Relaxed surfaces of Cu2CoSiO5 (C2/m)

Miller indices refer to the conventional cell with roughly a = 9.4 Å, b = 6.3 Å, c = 7.9 Å, beta = 119.5°. A slab's termination, or an adsorbate's site, needn't be the most stable one. Unless it was free, the lattice is the bulk crystal's, which may come from another functional.

A (100) slab (8 Co, 16 Cu, 40 O and 8 Si atoms, net moment 2 μB), relaxed in r2SCAN+U:
72
Lattice="6.2595 0 0 0.0395 15.7977 0 0 0 22.4399" pbc="T T F"
Co 5.044 1.964 7.515
O 0.115 3.225 7.517
O 0.13 11.159 7.52
Co 5.098 9.884 7.65
O 3.302 2.749 7.916
O 3.373 10.645 7.949
Cu 3.22 4.62 8.223
O 3.219 6.456 8.167
Cu 3.264 12.518 8.246
O 3.245 14.356 8.174
Si 0.111 3.976 8.93
Si 0.136 11.892 8.946
O 4.473 0.857 9.031
O 1.764 0.858 9.133
O 4.483 8.736 9.062
O 1.782 8.765 9.139
Si 3.09 1.768 9.234
O 1.467 4.84 9.203
O 5.005 4.856 9.192
Cu 1.681 6.81 9.161
Cu 4.764 6.809 9.152
O 1.501 12.74 9.221
O 5.032 12.772 9.218
Cu 1.704 14.708 9.169
Cu 4.785 14.725 9.159
Si 3.112 9.662 9.262
O 0.092 7.098 10.167
O 0.116 14.999 10.174
O 0.061 2.995 10.274
O 0.083 10.897 10.282
Cu 0.253 1.094 10.373
Cu 0.268 8.993 10.374
O 3.125 2.664 10.588
O 3.149 10.556 10.615
Co 4.61 3.934 11.172
Co 4.632 11.842 11.187
Co 1.66 3.968 11.258
Co 1.682 11.859 11.282
O 3.148 5.249 11.836
O 3.161 13.138 11.861
Cu 6.012 6.806 12.066
Cu 6.027 14.705 12.074
O 6.213 4.904 12.166
O 6.231 12.804 12.174
O 6.174 0.799 12.277
O 6.2 8.699 12.279
O 1.261 3.027 13.226
O 4.789 3.064 13.217
Si 3.185 6.138 13.193
O 4.821 10.961 13.248
Si 3.196 14.033 13.216
Cu 1.503 1.073 13.288
Cu 4.584 1.096 13.282
O 4.52 7.031 13.321
Cu 1.526 8.984 13.297
Cu 4.615 8.989 13.289
O 1.282 10.94 13.26
O 4.523 14.943 13.313
O 1.813 7.06 13.398
O 1.818 14.946 13.427
Si 6.156 3.906 13.499
Si 6.178 11.823 13.52
Cu 3.019 3.282 14.21
Cu 3.071 11.177 14.222
O 3.045 1.447 14.279
O 3.073 9.342 14.277
O 2.936 5.156 14.508
O 2.985 13.048 14.53
Co 1.199 5.902 14.802
O 6.164 4.63 14.93
O 6.171 12.578 14.93
Co 1.248 13.833 14.94

A (100) slab with H added as an adsorbate (8 Co, 16 Cu, 1 H, 40 O and 8 Si atoms, net moment 1 μB), relaxed in r2SCAN+U with the first 26 atoms held:
73
Lattice="6.2595 0 0 0.0395 15.7977 0 0 0 22.4399" pbc="T T F"
Co 5.041 1.963 6.266
O 0.109 3.228 6.274
Co 5.06 9.864 6.266
O 0.13 11.126 6.276
O 3.306 2.753 6.679
O 3.327 10.652 6.681
O 3.222 6.459 6.917
O 3.24 14.357 6.917
Cu 3.224 4.623 6.981
Cu 3.244 12.522 6.982
Si 0.109 3.98 7.686
Si 0.129 11.879 7.689
O 4.472 0.852 7.781
O 4.495 8.752 7.783
O 1.765 0.858 7.887
Cu 1.681 6.809 7.914
Cu 4.765 6.821 7.907
O 1.789 8.756 7.892
Cu 1.7 14.707 7.914
Cu 4.784 14.72 7.906
Si 3.093 1.766 7.992
O 1.469 4.838 7.956
O 5.006 4.864 7.95
Si 3.115 9.665 7.996
O 1.489 12.737 7.96
O 5.026 12.763 7.95
O 0.08 7.111 8.872
O 0.111 15.008 8.921
O 0.047 3.01 9.043
O 0.094 10.883 9.034
Cu 0.233 1.1 9.136
Cu 0.35 8.968 9.242
O 3.159 2.68 9.344
O 3.163 10.549 9.355
Co 4.574 4.077 9.876
Co 4.673 11.803 9.95
Co 1.715 11.855 10.007
Co 1.627 3.88 10.083
Cu 5.234 6.923 10.322
O 3.218 13.094 10.608
O 3.071 5.129 10.724
Cu 6.132 14.696 10.837
O 0.043 12.788 10.92
O 0.015 0.804 11.077
O 6.061 4.674 11.185
O 6.28 8.621 11.19
O 1.367 10.921 12.016
O 4.894 10.954 11.991
Si 3.266 13.988 11.959
O 4.597 14.884 12.042
Cu 1.627 1.002 12.081
O 1.489 2.962 12.078
Si 3.112 5.971 12.133
O 4.455 6.934 12.096
Cu 1.633 8.959 12.102
Cu 4.682 8.997 12.098
O 1.869 7.016 12.219
O 1.873 14.881 12.156
Cu 4.765 0.994 12.259
Si 6.262 11.805 12.265
Si 0.12 3.742 12.497
Co 0.079 6.501 12.475
O 5.193 2.787 12.959
Cu 3.142 11.171 13.012
O 3.139 1.285 13.124
Cu 3.25 3.128 13.111
O 3.169 9.341 13.086
O 3.069 13.031 13.297
O 3.09 4.981 13.399
O 0.485 4.876 13.674
O 6.251 12.56 13.677
Co 1.334 13.807 13.718
H 1.485 4.934 13.813

A (100) slab with H added as an adsorbate (8 Co, 16 Cu, 1 H, 40 O and 8 Si atoms, net moment 1 μB), relaxed in r2SCAN+U with the first 26 atoms held:
73
Lattice="6.2595 0 0 0.0395 15.7977 0 0 0 22.4399" pbc="T T F"
Co 5.041 1.963 6.266
O 0.109 3.228 6.274
Co 5.06 9.864 6.266
O 0.13 11.126 6.276
O 3.306 2.753 6.679
O 3.327 10.652 6.681
O 3.222 6.459 6.917
O 3.24 14.357 6.917
Cu 3.224 4.623 6.981
Cu 3.244 12.522 6.982
Si 0.109 3.98 7.686
Si 0.129 11.879 7.689
O 4.472 0.852 7.781
O 4.495 8.752 7.783
O 1.765 0.858 7.887
Cu 1.681 6.809 7.914
Cu 4.765 6.821 7.907
O 1.789 8.756 7.892
Cu 1.7 14.707 7.914
Cu 4.784 14.72 7.906
Si 3.093 1.766 7.992
O 1.469 4.838 7.956
O 5.006 4.864 7.95
Si 3.115 9.665 7.996
O 1.489 12.737 7.96
O 5.026 12.763 7.95
O 0.084 7.092 8.894
O 0.113 15.008 8.923
O 0.085 2.991 9.025
O 0.083 10.887 9.029
Cu 0.271 1.092 9.139
Cu 0.265 8.975 9.154
O 3.162 10.56 9.348
O 3.144 2.671 9.355
Co 1.748 4.045 9.891
Co 4.655 11.838 9.929
Co 4.703 3.882 9.985
Co 1.709 11.865 10
O 3.225 5.211 10.631
O 3.196 13.148 10.575
Cu 0.116 6.673 10.804
Cu 6.08 14.726 10.833
O 0.033 12.834 10.898
O 0.185 4.699 11.041
O 6.195 0.846 11.052
O 6.236 8.602 11.076
O 4.864 11.014 11.928
Si 3.23 14.022 11.939
Si 3.149 5.993 12.031
Cu 1.576 8.985 12.034
Cu 4.701 9.035 12.045
O 1.325 10.936 11.96
O 4.553 14.939 12.049
Cu 4.601 1.082 12.056
O 4.726 3.114 12.085
O 1.832 14.914 12.142
Cu 1.457 1.023 12.197
O 1.861 7.005 12.205
Si 6.236 11.835 12.228
O 4.56 6.779 12.348
Si 6.124 3.884 12.452
O 1.038 2.837 12.798
H 5.06 6.223 13.013
O 3.132 9.31 13.009
Cu 3.134 11.161 12.97
O 3.08 1.33 13.082
Cu 2.969 3.155 13.054
O 2.862 5.028 13.334
O 3.035 13.042 13.26
O 5.946 4.985 13.654
O 6.228 12.56 13.658
Co 1.306 13.808 13.687
Co 1.242 5.983 13.776

A (100) slab with H added as an adsorbate (8 Co, 16 Cu, 1 H, 40 O and 8 Si atoms, net moment 1 μB), relaxed in r2SCAN+U with the first 26 atoms held:
73
Lattice="6.2595 0 0 0.0395 15.7977 0 0 0 22.4399" pbc="T T F"
Co 5.041 1.963 6.266
O 0.109 3.228 6.274
Co 5.06 9.864 6.266
O 0.13 11.126 6.276
O 3.306 2.753 6.679
O 3.327 10.652 6.681
O 3.222 6.459 6.917
O 3.24 14.357 6.917
Cu 3.224 4.623 6.981
Cu 3.244 12.522 6.982
Si 0.109 3.98 7.686
Si 0.129 11.879 7.689
O 4.472 0.852 7.781
O 4.495 8.752 7.783
O 1.765 0.858 7.887
Cu 1.681 6.809 7.914
Cu 4.765 6.821 7.907
O 1.789 8.756 7.892
Cu 1.7 14.707 7.914
Cu 4.784 14.72 7.906
Si 3.093 1.766 7.992
O 1.469 4.838 7.956
O 5.006 4.864 7.95
Si 3.115 9.665 7.996
O 1.489 12.737 7.96
O 5.026 12.763 7.95
O 0.092 7.085 8.921
O 0.112 15.003 8.925
O 0.08 2.998 9.03
O 0.081 10.891 9.029
Cu 0.272 1.093 9.141
Cu 0.267 8.984 9.126
O 3.115 2.668 9.348
O 3.157 10.558 9.349
Co 4.641 3.92 9.931
Co 1.714 4.056 9.926
Co 4.646 11.829 9.939
Co 1.696 11.857 10.015
O 3.192 5.223 10.578
O 3.182 13.138 10.591
Cu 6.08 14.71 10.841
O 0.052 4.853 10.946
Cu 6.16 6.788 10.873
O 6.26 12.807 10.916
O 6.208 0.818 11.049
O 6.246 8.688 11.031
Si 3.207 6.131 11.94
Si 3.222 14.026 11.95
Cu 4.602 1.086 12.032
O 4.773 3.081 11.959
O 4.551 7.022 12.033
O 1.851 7.054 12.048
Cu 1.581 8.975 12.032
Cu 4.653 8.971 12.025
O 1.321 10.934 11.993
O 4.858 10.95 11.97
Cu 1.498 1.067 12.13
O 4.545 14.939 12.054
O 1.837 14.933 12.165
Si 6.129 3.913 12.291
Si 6.214 11.811 12.251
O 1.165 2.992 12.444
O 3.083 1.425 13.045
Cu 3.046 3.273 12.967
O 3.119 9.329 13.025
Cu 3.113 11.164 12.964
O 3.102 5.153 13.269
O 3.02 13.036 13.263
Co 1.164 6.006 13.627
O 5.857 4.777 13.696
O 6.205 12.563 13.665
Co 1.285 13.813 13.687
H 4.937 5.131 13.757

A (100) slab with H added as an adsorbate (8 Co, 16 Cu, 1 H, 40 O and 8 Si atoms, net moment 1 μB), relaxed in r2SCAN+U with the first 26 atoms held:
73
Lattice="6.2595 0 0 0.0395 15.7977 0 0 0 22.4399" pbc="T T F"
Co 5.041 1.963 6.266
O 0.109 3.228 6.274
Co 5.06 9.864 6.266
O 0.13 11.126 6.276
O 3.306 2.753 6.679
O 3.327 10.652 6.681
O 3.222 6.459 6.917
O 3.24 14.357 6.917
Cu 3.224 4.623 6.981
Cu 3.244 12.522 6.982
Si 0.109 3.98 7.686
Si 0.129 11.879 7.689
O 4.472 0.852 7.781
O 4.495 8.752 7.783
O 1.765 0.858 7.887
Cu 1.681 6.809 7.914
Cu 4.765 6.821 7.907
O 1.789 8.756 7.892
Cu 1.7 14.707 7.914
Cu 4.784 14.72 7.906
Si 3.093 1.766 7.992
O 1.469 4.838 7.956
O 5.006 4.864 7.95
Si 3.115 9.665 7.996
O 1.489 12.737 7.96
O 5.026 12.763 7.95
O 0.089 7.077 8.928
O 0.112 15.006 8.926
O 0.086 3.001 9.031
O 0.081 10.888 9.027
Cu 0.277 1.095 9.145
Cu 0.267 8.978 9.13
O 3.12 2.672 9.346
O 3.156 10.559 9.349
Co 4.659 3.915 9.938
Co 1.736 4.079 9.901
Co 4.646 11.828 9.937
Co 1.695 11.862 10.011
O 3.215 5.236 10.547
O 3.184 13.141 10.586
Cu 6.083 14.715 10.843
Cu 6.188 6.763 10.887
O 6.258 12.811 10.914
O 6.201 0.829 11.05
O 0.11 4.81 10.987
O 6.246 8.681 11.03
Si 3.207 6.136 11.914
Si 3.219 14.029 11.944
Cu 4.595 1.088 12.025
O 4.742 3.093 11.959
O 4.557 7.011 12.041
O 1.862 7.078 11.998
Cu 1.585 8.994 12.014
Cu 4.656 8.964 12.023
O 1.324 10.945 11.989
O 4.862 10.949 11.965
O 4.542 14.944 12.049
Cu 1.477 1.063 12.165
Si 6.214 11.815 12.249
O 1.83 14.93 12.156
Si 6.104 3.896 12.338
O 1.082 2.938 12.64
Cu 2.996 3.275 12.947
O 3.08 1.423 13.036
O 3.121 9.334 13.019
Cu 3.12 11.168 12.963
O 3.04 5.155 13.231
O 3.024 13.042 13.26
Co 1.107 6.059 13.551
O 5.809 4.824 13.7
H 4.896 5.191 13.738
O 6.203 12.566 13.664
Co 1.287 13.812 13.687

A (100) slab with H added as an adsorbate (8 Co, 16 Cu, 1 H, 40 O and 8 Si atoms, net moment 5 μB), relaxed in r2SCAN+U with the first 26 atoms held:
73
Lattice="6.2595 0 0 0.0395 15.7977 0 0 0 22.4399" pbc="T T F"
Co 5.041 1.963 6.266
O 0.109 3.228 6.274
Co 5.06 9.864 6.266
O 0.13 11.126 6.276
O 3.306 2.753 6.679
O 3.327 10.652 6.681
O 3.222 6.459 6.917
O 3.24 14.357 6.917
Cu 3.224 4.623 6.981
Cu 3.244 12.522 6.982
Si 0.109 3.98 7.686
Si 0.129 11.879 7.689
O 4.472 0.852 7.781
O 4.495 8.752 7.783
O 1.765 0.858 7.887
Cu 1.681 6.809 7.914
Cu 4.765 6.821 7.907
O 1.789 8.756 7.892
Cu 1.7 14.707 7.914
Cu 4.784 14.72 7.906
Si 3.093 1.766 7.992
O 1.469 4.838 7.956
O 5.006 4.864 7.95
Si 3.115 9.665 7.996
O 1.489 12.737 7.96
O 5.026 12.763 7.95
O 0.084 7.118 8.852
O 0.113 15 8.914
O 0.068 2.988 9.022
O 0.082 10.885 9.03
Cu 0.255 1.093 9.12
Cu 0.253 8.981 9.148
O 3.124 2.678 9.35
O 3.159 10.55 9.355
Co 4.652 11.807 9.933
Co 4.618 3.93 9.974
Co 1.686 4 10.005
Co 1.7 11.843 10.008
O 3.196 13.101 10.594
Cu 6.249 6.677 10.732
O 3.128 5.215 10.829
Cu 6.082 14.686 10.82
O 6.271 4.787 10.929
O 6.269 12.785 10.908
O 6.187 0.789 11.024
O 6.251 8.595 11.087
Si 3.227 13.998 11.942
Cu 4.605 1.028 12.035
O 4.809 2.993 12
O 1.327 10.914 11.983
O 4.865 10.931 11.975
Cu 1.501 1.027 12.068
Cu 1.576 8.946 12.098
Cu 4.654 8.97 12.07
O 1.841 14.901 12.109
O 4.564 14.89 12.06
Si 3.156 6.106 12.195
Si 6.221 11.795 12.245
O 1.248 2.99 12.267
Si 6.151 3.878 12.33
O 1.814 6.99 12.432
O 4.469 7.049 12.355
O 3.065 1.333 13.049
Cu 3.073 3.166 13
Cu 3.102 11.178 12.979
Co 0.026 6.605 13.079
O 3.115 9.356 13.058
O 3.005 13.04 13.275
O 3.296 5.023 13.489
O 5.93 4.78 13.635
O 6.214 12.549 13.658
Co 1.266 13.83 13.665
H 4.262 4.987 13.77

A (100) slab with H added as an adsorbate (8 Co, 16 Cu, 1 H, 40 O and 8 Si atoms, net moment 1 μB), relaxed in r2SCAN+U with the first 26 atoms held:
73
Lattice="6.2595 0 0 0.0395 15.7977 0 0 0 22.4399" pbc="T T F"
Co 5.041 1.963 6.266
O 0.109 3.228 6.274
Co 5.06 9.864 6.266
O 0.13 11.126 6.276
O 3.306 2.753 6.679
O 3.327 10.652 6.681
O 3.222 6.459 6.917
O 3.24 14.357 6.917
Cu 3.224 4.623 6.981
Cu 3.244 12.522 6.982
Si 0.109 3.98 7.686
Si 0.129 11.879 7.689
O 4.472 0.852 7.781
O 4.495 8.752 7.783
O 1.765 0.858 7.887
Cu 1.681 6.809 7.914
Cu 4.765 6.821 7.907
O 1.789 8.756 7.892
Cu 1.7 14.707 7.914
Cu 4.784 14.72 7.906
Si 3.093 1.766 7.992
O 1.469 4.838 7.956
O 5.006 4.864 7.95
Si 3.115 9.665 7.996
O 1.489 12.737 7.96
O 5.026 12.763 7.95
O 0.081 7.113 8.847
O 0.113 14.997 8.917
O 0.075 2.989 9.022
O 0.084 10.883 9.028
Cu 0.257 1.089 9.128
Cu 0.265 8.974 9.15
O 3.13 2.68 9.351
O 3.164 10.552 9.352
Co 4.657 11.813 9.934
Co 4.647 3.913 9.99
Co 1.716 4.022 9.973
Co 1.708 11.846 10.002
O 3.199 13.111 10.594
Cu 0.021 6.643 10.728
O 3.145 5.202 10.827
Cu 6.094 14.679 10.822
O 6.283 12.78 10.91
O 6.229 0.78 11.035
O 0.068 4.748 10.959
O 0.029 8.577 11.086
O 4.883 10.918 11.946
Cu 4.636 1.024 12.039
O 4.819 2.99 12.007
O 1.344 10.898 11.974
Si 3.237 13.997 11.95
Cu 1.511 1.018 12.119
Cu 1.597 8.935 12.094
Cu 4.684 8.96 12.053
O 4.575 14.889 12.056
Si 3.166 6.096 12.192
Si 6.239 11.777 12.238
O 1.844 14.891 12.154
O 4.482 7.038 12.321
O 1.222 2.942 12.424
Si 6.159 3.866 12.373
O 1.824 6.983 12.436
O 3.098 1.314 13.046
Cu 3.085 3.151 12.996
O 3.145 9.342 13.037
Cu 3.131 11.165 12.963
Co 0.03 6.618 13.082
O 3.037 13.022 13.273
O 3.308 5.02 13.485
O 5.896 4.803 13.65
H 4.287 4.981 13.749
O 6.225 12.514 13.658
Co 1.292 13.782 13.685

A (100) slab with H added as an adsorbate (8 Co, 16 Cu, 1 H, 40 O and 8 Si atoms, net moment 1 μB), relaxed in r2SCAN+U with the first 26 atoms held:
73
Lattice="6.2595 0 0 0.0395 15.7977 0 0 0 22.4399" pbc="T T F"
Co 5.041 1.963 6.266
O 0.109 3.228 6.274
Co 5.06 9.864 6.266
O 0.13 11.126 6.276
O 3.306 2.753 6.679
O 3.327 10.652 6.681
O 3.222 6.459 6.917
O 3.24 14.357 6.917
Cu 3.224 4.623 6.981
Cu 3.244 12.522 6.982
Si 0.109 3.98 7.686
Si 0.129 11.879 7.689
O 4.472 0.852 7.781
O 4.495 8.752 7.783
O 1.765 0.858 7.887
Cu 1.681 6.809 7.914
Cu 4.765 6.821 7.907
O 1.789 8.756 7.892
Cu 1.7 14.707 7.914
Cu 4.784 14.72 7.906
Si 3.093 1.766 7.992
O 1.469 4.838 7.956
O 5.006 4.864 7.95
Si 3.115 9.665 7.996
O 1.489 12.737 7.96
O 5.026 12.763 7.95
O 0.088 7.099 8.916
O 0.109 14.997 8.918
O 0.058 2.998 9.03
O 0.076 10.888 9.021
Cu 0.252 1.088 9.126
Cu 0.25 8.998 9.086
O 3.127 2.67 9.344
O 3.157 10.543 9.354
Co 4.608 3.938 9.922
Co 4.626 11.834 9.949
Co 1.665 3.966 10.013
Co 1.7 11.842 10.043
O 3.143 5.276 10.609
O 3.168 13.111 10.675
Cu 6.002 6.802 10.806
Cu 6.053 14.688 10.834
O 6.214 4.91 10.919
O 6.248 12.788 10.916
O 6.18 0.796 11.023
O 6.216 8.677 11.001
O 1.319 10.883 11.936
O 4.838 10.894 11.901
Cu 1.504 1.064 12.036
Cu 4.588 1.081 12.021
O 1.265 3.035 11.985
O 4.792 3.058 11.957
Si 3.193 6.144 11.977
Cu 1.518 8.994 12.049
Cu 4.653 9.007 12.017
Si 3.197 14.037 12.01
O 4.512 7.072 12.101
O 4.529 14.947 12.064
Si 6.154 3.902 12.242
Si 6.203 11.736 12.21
O 1.795 14.937 12.157
O 1.84 7.087 12.251
O 3.049 1.435 13.02
Cu 3.048 3.266 12.957
O 3.11 9.386 13.21
O 2.976 5.141 13.278
Cu 3.171 11.321 13.324
O 2.997 13.169 13.405
O 6.169 12.461 13.642
Co 1.181 13.789 13.649
O 6.138 4.646 13.664
Co 1.217 5.884 13.658
H 3.156 8.804 13.976

A (100) slab (8 Co, 16 Cu, 40 O and 8 Si atoms), relaxed in r2SCAN+U with the first 26 atoms held:
72
Lattice="6.2595 0 0 0.0395 15.7977 0 0 0 22.4399" pbc="T T F"
Co 5.041 1.963 6.266
O 0.109 3.228 6.274
Co 5.06 9.864 6.266
O 0.13 11.126 6.276
O 3.306 2.753 6.679
O 3.327 10.652 6.681
O 3.222 6.459 6.917
O 3.24 14.357 6.917
Cu 3.224 4.623 6.981
Cu 3.244 12.522 6.982
Si 0.109 3.98 7.686
Si 0.129 11.879 7.689
O 4.472 0.852 7.781
O 4.495 8.752 7.783
O 1.765 0.858 7.887
Cu 1.681 6.809 7.914
Cu 4.765 6.821 7.907
O 1.789 8.756 7.892
Cu 1.7 14.707 7.914
Cu 4.784 14.72 7.906
Si 3.093 1.766 7.992
O 1.469 4.838 7.956
O 5.006 4.864 7.95
Si 3.115 9.665 7.996
O 1.489 12.737 7.96
O 5.026 12.763 7.95
O 0.092 7.098 8.921
O 0.11 14.998 8.92
O 0.057 2.994 9.027
O 0.077 10.894 9.03
Cu 0.252 1.093 9.12
Cu 0.274 8.992 9.123
O 3.127 2.658 9.349
O 3.15 10.559 9.352
Co 4.609 3.935 9.926
Co 4.632 11.835 9.931
Co 1.661 3.964 10.014
Co 1.683 11.863 10.015
O 3.144 5.24 10.596
O 3.165 13.14 10.594
Cu 6.015 6.806 10.822
Cu 6.038 14.703 10.823
O 6.212 4.904 10.912
O 6.237 12.803 10.918
O 6.177 0.799 11.023
O 6.201 8.7 11.026
Cu 1.505 1.077 12.036
Cu 4.588 1.091 12.029
O 1.262 3.033 11.992
O 4.8 3.06 11.982
Si 3.181 6.132 11.953
Cu 1.529 8.977 12.04
Cu 4.613 8.987 12.038
O 1.288 10.933 11.997
O 4.823 10.96 11.99
Si 3.198 14.032 11.95
O 4.51 7.037 12.063
O 4.525 14.939 12.059
O 1.802 7.046 12.16
O 1.818 14.945 12.159
Si 6.16 3.918 12.253
Si 6.184 11.816 12.258
O 3.047 1.439 13.024
Cu 3.044 3.275 12.961
O 3.072 9.337 13.032
Cu 3.069 11.175 12.965
O 2.964 5.143 13.266
O 2.982 13.043 13.262
O 6.159 4.671 13.666
Co 1.228 5.935 13.673
O 6.181 12.57 13.67
Co 1.248 13.835 13.674
